Relaxed crystal structures

Ag4HfTe4 (I-42m), relaxed in r2SCAN+rVV10:
{"group": "I-42m", "cell": {"a": 6.438, "c": 12.875}, "sites": [["Ag", "4c", 0, 0.5, 0], ["Ag", "4e", 0, 0, 0.2443], ["Hf", "2a", 0, 0, 0], ["Te", "8i", 0.2494, 0.2494, 0.1236]]}

Ag4HfTe4 (I-42m), relaxed in r2SCAN+rVV10:
{"group": "I-42m", "cell": {"a": 6.7, "c": 12.299}, "sites": [["Ag", "4c", 0, 0.5, 0], ["Ag", "4d", 0, 0.5, 0.25], ["Hf", "2a", 0, 0, 0], ["Te", "8i", 0.2392, 0.2392, 0.126]]}

Ag2Cu2TiS4 (I-42m), relaxed in r2SCAN+rVV10:
{"group": "I-42m", "cell": {"a": 5.496, "c": 11.629}, "sites": [["Ag", "4e", 0, 0, 0.2541], ["Cu", "4c", 0, 0.5, 0], ["Ti", "2a", 0, 0, 0], ["S", "8i", 0.2464, 0.2464, 0.1075]]}

Ag2Cu2TiS4 (I-42m), relaxed in r2SCAN+rVV10:
{"group": "I-42m", "cell": {"a": 5.607, "c": 11.524}, "sites": [["Cu", "4c", 0, 0.5, 0], ["Ag", "4d", 0, 0.5, 0.25], ["Ti", "2a", 0, 0, 0], ["S", "8i", 0.2421, 0.2421, 0.1069]]}

Ag2Cu2TiS4 (I-42m), no spin, relaxed in r2SCAN+rVV10:
{"group": "I-42m", "cell": {"a": 5.496, "c": 11.628}, "sites": [["Ag", "4e", 0, 0, 0.2542], ["Cu", "4c", 0, 0.5, 0], ["Ti", "2a", 0, 0, 0], ["S", "8i", 0.2464, 0.2464, 0.1075]]}

Rb2Ag2SnTe4 (Fmm2), relaxed in r2SCAN+rVV10:
{"group": "Fmm2", "cell": {"a": 12.515, "b": 12.537, "c": 7.62}, "sites": [["Rb", "8b", 0.25, 0.25, 0], ["Ag", "8d", 0.1137, 0, 0.092], ["Sn", "4a", 0, 0, 0.5175], ["Te", "8c", 0, 0.1695, 0.2788], ["Te", "8d", 0.1749, 0, 0.7414]]}

Rb2Ag2SnTe4 (Ibam), relaxed in r2SCAN+rVV10:
{"group": "Ibam", "cell": {"a": 6.218, "b": 13.191, "c": 15.159}, "sites": [["Rb", "8j", 0.2328, 0.1237, 0], ["Ag", "8g", 0, 0.2306, 0.25], ["Sn", "4b", 0.5, 0, 0.25], ["Te", "16k", 0.2315, 0.3778, 0.1367]]}

Cs2Ag2HfS4 (P42/mcm), relaxed in r2SCAN+rVV10:
{"group": "P4_2/mcm", "cell": {"a": 6.099, "c": 13.716}, "sites": [["Cs", "4j", 0.2716, 0.2716, 0.5], ["Ag", "4e", 0, 0.5, 0.25], ["Hf", "2b", 0, 0, 0.25], ["S", "8o", 0.225, 0.225, 0.1472]]}
